Relaxed point defects in Mg4TiN4 (Cmcm)

Each is one defect in a periodic cell, named by the atoms that it adds and removes. Nearby atoms may have rearranged, and its site needn't be the most stable one. Unless it was free, the lattice is the bulk crystal's, which may come from another functional.

One Mg vacancy (Mg63N64Ti16, charge -2), relaxed in r2SCAN:
143
Lattice="0 0 -13.1468 -8.4398 7.8864 -6.5734 8.4398 7.8864 -6.5734" pbc="T T T"
Mg -2.88 11.847 -23.006
N 0.063 14.179 -23.029
Mg -1.312 10.087 -21.36
N -1.703 12.165 -21.359
Ti 0.004 13.121 -21.368
Mg 1.252 10.088 -21.328
N 1.691 12.136 -21.348
N -4.226 10.238 -19.86
N -0.032 9.52 -19.738
N 4.215 10.207 -19.711
Mg 2.877 11.831 -19.714
N 0.008 14.192 -19.723
Mg -6.981 7.988 -19.644
Mg -1.463 7.991 -19.642
Mg -2.846 11.748 -19.646
Ti -4.223 6.414 -18.076
Ti 4.218 6.623 -18.076
N -5.792 7.488 -18.078
N -2.657 7.493 -18.078
N 2.489 7.565 -18.077
N 5.945 7.567 -18.077
Mg -4.223 9.161 -18.078
Mg 2.915 9.632 -18.077
Mg 5.516 9.632 -18.077
Ti -0.043 10.596 -18.076
N 1.716 11.507 -18.078
N -1.571 11.697 -18.077
Mg 1.261 13.562 -18.078
Mg -1.283 13.673 -18.078
N -0.073 6.293 -16.456
Mg -6.981 7.988 -16.51
Mg -1.464 7.99 -16.512
Mg -2.846 11.748 -16.508
Mg 2.874 3.963 -16.434
N -4.22 5.466 -16.362
N 4.219 5.577 -16.414
Mg 1.284 7.883 -16.431
Mg 7.151 7.885 -16.432
N -0.032 9.52 -16.415
N 4.216 10.207 -16.443
Mg 2.876 11.831 -16.44
N 0.008 14.191 -16.432
N -4.226 10.237 -16.296
Mg -1.254 2.2 -14.755
Mg 1.311 2.202 -14.785
N -1.695 4.247 -14.775
N 1.699 4.281 -14.785
Ti -0.009 5.235 -14.794
Mg -5.513 6.134 -14.798
Mg -2.927 6.135 -14.799
N -5.923 8.192 -14.779
N -2.52 8.196 -14.779
N 2.502 8.19 -14.804
N 5.934 8.193 -14.803
Ti 4.217 9.135 -14.802
Mg -1.312 10.087 -14.791
Mg 1.252 10.087 -14.824
N 1.691 12.135 -14.804
N -1.703 12.165 -14.793
Ti 0.004 13.121 -14.787
Mg 2.932 6.111 -14.75
Mg 5.508 6.111 -14.748
Ti -4.223 9.165 -14.74
N 0.03 1.634 -13.166
N -4.221 5.558 -13.153
Mg -7.089 7.893 -13.152
Mg 1.331 7.913 -13.161
Mg 7.104 7.915 -13.159
N -0.01 9.521 -13.158
Mg 2.867 11.788 -13.174
Mg -2.882 3.943 -13.142
Mg 2.839 3.865 -13.07
N 4.219 5.533 -13.127
N -0.018 6.306 -13.15
Mg -1.356 7.894 -13.15
N -4.225 10.239 -13.091
N 4.215 10.175 -13.139
Mg -2.881 11.847 -13.147
N 0.063 14.18 -13.126
Ti 0.037 2.709 -11.503
N -1.722 3.619 -11.504
N 1.564 3.813 -11.504
Mg -1.273 5.676 -11.505
Mg 1.272 5.787 -11.504
Ti -4.224 6.619 -11.503
Ti 4.217 6.605 -11.502
N -5.926 7.577 -11.504
N -2.523 7.579 -11.504
N 2.5 7.586 -11.504
N 5.933 7.588 -11.504
Mg -5.508 9.648 -11.504
Mg -2.944 9.647 -11.504
Mg 2.935 9.627 -11.504
Mg 5.492 9.626 -11.504
Ti 0 10.572 -11.502
N -1.695 11.538 -11.504
N 1.72 11.507 -11.504
Mg -1.248 13.592 -11.504
Mg 1.321 13.586 -11.505
Mg -2.881 3.944 -9.865
Mg 2.839 3.865 -9.936
N 4.219 5.533 -9.878
N -4.221 5.558 -9.853
N -0.017 6.306 -9.859
Mg -7.09 7.892 -9.855
Mg -1.356 7.894 -9.857
N -4.225 10.239 -9.917
N 4.216 10.176 -9.868
N 0.03 1.634 -9.84
Mg 1.331 7.913 -9.846
Mg 7.104 7.915 -9.847
N -0.01 9.521 -9.847
Mg 2.866 11.789 -9.832
Mg 2.932 6.112 -8.255
Mg 5.508 6.111 -8.257
Ti -4.223 9.165 -8.269
Mg -1.254 2.2 -8.25
Mg 1.311 2.202 -8.219
N -1.695 4.247 -8.231
N 1.699 4.281 -8.22
Ti -0.009 5.235 -8.214
Mg -5.513 6.134 -8.207
Mg -2.928 6.135 -8.206
N -5.923 8.191 -8.227
N -2.52 8.195 -8.227
N 2.503 8.19 -8.202
N 5.933 8.193 -8.202
Ti 4.217 9.135 -8.206
N 0.009 1.635 -6.585
Mg -2.872 3.9 -6.602
Mg 2.875 3.963 -6.573
N -4.22 5.465 -6.644
N 4.219 5.577 -6.591
N -0.073 6.293 -6.552
Mg 1.284 7.883 -6.576
Mg 7.151 7.885 -6.575
Ti -0.006 2.686 -4.929
N -1.727 3.619 -4.93
N 1.688 3.655 -4.931
Mg -1.331 5.699 -4.932
Mg 1.238 5.706 -4.931
N 0.009 1.635 -3.274
Mg -2.871 3.901 -3.257
